Relaxed structures: CsI2

Shear strain was applied to CsI2 between [010] and [100]. The strain is the decrease of the right angle between them, in hundredths of a radian. Only the atoms relaxed in the strained cells.

CsI2 (C2/m), relaxed in r2SCAN (our DFT code):
{"group": "C2/m", "cell": {"a": 7.375, "b": 7.373, "c": 12.834, "beta": 106.6}, "sites": [["Cs", "4i", 0.1477, 0, 0.7926], ["I", "4i", 0.0591, 0.5, 0.6172], ["I", "4i", 0.1939, 0.5, 0.8851]]}

CsI2 (C2/m), relaxed in WC (GPAW):
{"group": "C2/m", "cell": {"a": 7.244, "b": 7.241, "c": 12.59, "beta": 106.66}, "sites": [["Cs", "4i", 0.1477, 0, 0.7916], ["I", "4i", 0.0605, 0.5, 0.6198], ["I", "4i", 0.1959, 0.5, 0.8876]]}

CsI2 (C2/m), relaxed in HSEsol (our DFT code):
{"group": "C2/m", "cell": {"a": 7.285, "b": 7.285, "c": 12.642, "beta": 106.6}, "sites": [["Cs", "4i", 0.1505, 0, 0.7983], ["I", "4i", 0.0584, 0.5, 0.616], ["I", "4i", 0.1929, 0.5, 0.8839]]}

CsI2 (C2/m), relaxed in HSE06 (our DFT code):
{"group": "C2/m", "cell": {"a": 7.542, "b": 7.542, "c": 13.035, "beta": 106.42}, "sites": [["Cs", "4i", 0.1557, 0, 0.8071], ["I", "4i", 0.0567, 0.5, 0.6121], ["I", "4i", 0.1898, 0.5, 0.8768]]}

CsI2 (C2/m), +2.25% shear strain between [010] and [100], relaxed in r2SCAN (our DFT code):
{"group": "P-1", "cell": {"a": 5.156, "b": 5.273, "c": 12.833, "alpha": 78.22, "beta": 78.49, "gamma": 89.99}, "sites": [["Cs", "2i", 0.3522, 0.8522, 0.7926], ["I", "2i", 0.0591, 0.5591, 0.3828], ["I", "2i", 0.194, 0.694, 0.1149]]}

CsI2 (C2/m), +2.25% shear strain between [010] and [100], relaxed in PBEsol (our DFT code):
{"group": "P-1", "cell": {"a": 5.038, "b": 5.152, "c": 12.543, "alpha": 78.16, "beta": 78.42, "gamma": 89.98}, "sites": [["Cs", "2i", 0.3538, 0.8538, 0.79], ["I", "2i", 0.0603, 0.5603, 0.3802], ["I", "2i", 0.1954, 0.6954, 0.1121]]}

CsI2 (C2/m), +2.25% shear strain between [010] and [100], relaxed in HSE06 (our DFT code):
{"group": "P-1", "cell": {"a": 5.275, "b": 5.395, "c": 13.061, "alpha": 101.84, "beta": 101.57, "gamma": 90.0}, "sites": [["Cs", "2i", 0.1527, 0.653, 0.8074], ["I", "2i", 0.3127, 0.8125, 0.1233], ["I", "2i", 0.4442, 0.9442, 0.388]]}

CsI2 (C2/m), +2.25% shear strain between [010] and [100], relaxed in LDA (CP2K):
{"group": "P-1", "cell": {"a": 4.892, "b": 5.003, "c": 12.355, "alpha": 78.37, "beta": 78.64, "gamma": 89.98}, "sites": [["Cs", "2i", 0.3556, 0.8556, 0.785], ["I", "2i", 0.0623, 0.5623, 0.3769], ["I", "2i", 0.1994, 0.6993, 0.1057]]}

CsI2 (C2/m), +4.5% shear strain between [010] and [100], relaxed in r2SCAN (our DFT code):
{"group": "P-1", "cell": {"a": 5.097, "b": 5.332, "c": 12.833, "alpha": 78.09, "beta": 78.63, "gamma": 89.99}, "sites": [["Cs", "2i", 0.3521, 0.8522, 0.7927], ["I", "2i", 0.0591, 0.5591, 0.3828], ["I", "2i", 0.194, 0.6939, 0.1149]]}

CsI2 (C2/m), +4.5% shear strain between [010] and [100], relaxed in PBEsol (our DFT code):
{"group": "P-1", "cell": {"a": 4.98, "b": 5.209, "c": 12.544, "alpha": 78.02, "beta": 78.56, "gamma": 89.98}, "sites": [["Cs", "2i", 0.3538, 0.8538, 0.7901], ["I", "2i", 0.0603, 0.5603, 0.3802], ["I", "2i", 0.1954, 0.6954, 0.1121]]}

CsI2 (C2/m), +4.5% shear strain between [010] and [100], relaxed in HSE06 (our DFT code):
{"group": "P-1", "cell": {"a": 5.215, "b": 5.455, "c": 13.061, "alpha": 101.97, "beta": 101.44, "gamma": 90.0}, "sites": [["Cs", "2i", 0.1527, 0.6532, 0.8075], ["I", "2i", 0.3128, 0.8124, 0.1233], ["I", "2i", 0.4443, 0.9441, 0.388]]}

CsI2 (C2/m), +4.5% shear strain between [010] and [100], relaxed in LDA (CP2K):
{"group": "P-1", "cell": {"a": 4.836, "b": 5.059, "c": 12.355, "alpha": 78.24, "beta": 78.77, "gamma": 89.98}, "sites": [["Cs", "2i", 0.3555, 0.8556, 0.785], ["I", "2i", 0.0623, 0.5622, 0.3769], ["I", "2i", 0.1994, 0.6993, 0.1057]]}

CsI2 (C2/m), +6.75% shear strain between [010] and [100], relaxed in r2SCAN (our DFT code):
{"group": "P-1", "cell": {"a": 5.039, "b": 5.391, "c": 12.834, "alpha": 77.96, "beta": 78.76, "gamma": 89.99}, "sites": [["Cs", "2i", 0.352, 0.8521, 0.7929], ["I", "2i", 0.0591, 0.5591, 0.3828], ["I", "2i", 0.1941, 0.6939, 0.1149]]}

CsI2 (C2/m), +6.75% shear strain between [010] and [100], relaxed in PBEsol (our DFT code):
{"group": "P-1", "cell": {"a": 4.923, "b": 5.267, "c": 12.544, "alpha": 77.89, "beta": 78.69, "gamma": 89.98}, "sites": [["Cs", "2i", 0.3537, 0.8537, 0.7902], ["I", "2i", 0.0603, 0.5602, 0.3802], ["I", "2i", 0.1954, 0.6954, 0.1121]]}

CsI2 (C2/m), +6.75% shear strain between [010] and [100], relaxed in WC (GPAW):
{"group": "P-1", "cell": {"a": 4.948, "b": 5.294, "c": 12.589, "alpha": 77.91, "beta": 78.72, "gamma": 89.98}, "sites": [["Cs", "2i", 0.3521, 0.8522, 0.7918], ["I", "2i", 0.0606, 0.5605, 0.3802], ["I", "2i", 0.196, 0.6958, 0.1125]]}

CsI2 (C2/m), +6.75% shear strain between [010] and [100], relaxed in HSEsol (our DFT code):
{"group": "P-1", "cell": {"a": 4.978, "b": 5.326, "c": 12.652, "alpha": 102.15, "beta": 101.35, "gamma": 90.0}, "sites": [["Cs", "2i", 0.148, 0.6483, 0.7986], ["I", "2i", 0.3093, 0.809, 0.1162], ["I", "2i", 0.4424, 0.9423, 0.3841]]}

CsI2 (C2/m), +6.75% shear strain between [010] and [100], relaxed in HSE06 (our DFT code):
{"group": "P-1", "cell": {"a": 5.155, "b": 5.515, "c": 13.062, "alpha": 102.11, "beta": 101.3, "gamma": 90.0}, "sites": [["Cs", "2i", 0.1527, 0.6533, 0.8077], ["I", "2i", 0.3129, 0.8123, 0.1233], ["I", "2i", 0.4443, 0.9441, 0.388]]}

CsI2 (C2/m), +6.75% shear strain between [010] and [100], relaxed in LDA (CP2K):
{"group": "P-1", "cell": {"a": 4.78, "b": 5.114, "c": 12.355, "alpha": 78.11, "beta": 78.9, "gamma": 89.98}, "sites": [["Cs", "2i", 0.3554, 0.8556, 0.7852], ["I", "2i", 0.0623, 0.5622, 0.3769], ["I", "2i", 0.1994, 0.6992, 0.1057]]}
